Relaxed crystal structures

CsNaO2 (P63/mmc), relaxed in r2SCAN:
{"group": "P6_3/mmc", "cell": {"a": 3.929, "c": 11.216}, "sites": [["Cs", "2a", 0, 0, 0], ["Na", "2c", "1/3", "2/3", 0.25], ["O", "4f", "1/3", "2/3", 0.6821]]}

NaTaO3 (R3m), relaxed in r2SCAN:
{"group": "R3m", "cell": {"a": 5.577, "c": 6.845}, "sites": [["Na", "3a", 0, 0, 0.035], ["Ta", "3a", 0, 0, 0.5242], ["O", "9b", 0.4987, 0.5013, 0.0117]]}

NaReO4 (I-42m), relaxed in r2SCAN:
{"group": "I-42m", "cell": {"a": 5.229, "c": 6.594}, "sites": [["Re", "2a", 0, 0, 0], ["Na", "2b", 0, 0, 0.5], ["O", "8i", 0.1916, 0.1916, 0.1516]]}

NaTcO4 (I-42m), relaxed in r2SCAN:
{"group": "I-42m", "cell": {"a": 5.211, "c": 6.555}, "sites": [["Tc", "2a", 0, 0, 0], ["Na", "2b", 0, 0, 0.5], ["O", "8i", 0.1901, 0.1901, 0.151]]}

NaCu3O2 (R-3m), relaxed in r2SCAN:
{"group": "R-3m", "cell": {"a": 6.009, "c": 8.348}, "sites": [["Na", "3b", 0, 0, 0.5], ["Cu", "9d", 0.5, 0, 0.5], ["O", "6c", 0, 0, 0.235]]}

NaSbO3 (Pm-3m), relaxed in r2SCAN:
{"group": "Pm-3m", "cell": {"a": 3.893}, "sites": [["Na", "1a", 0, 0, 0], ["Sb", "1b", 0.5, 0.5, 0.5], ["O", "3c", 0, 0.5, 0.5]]}
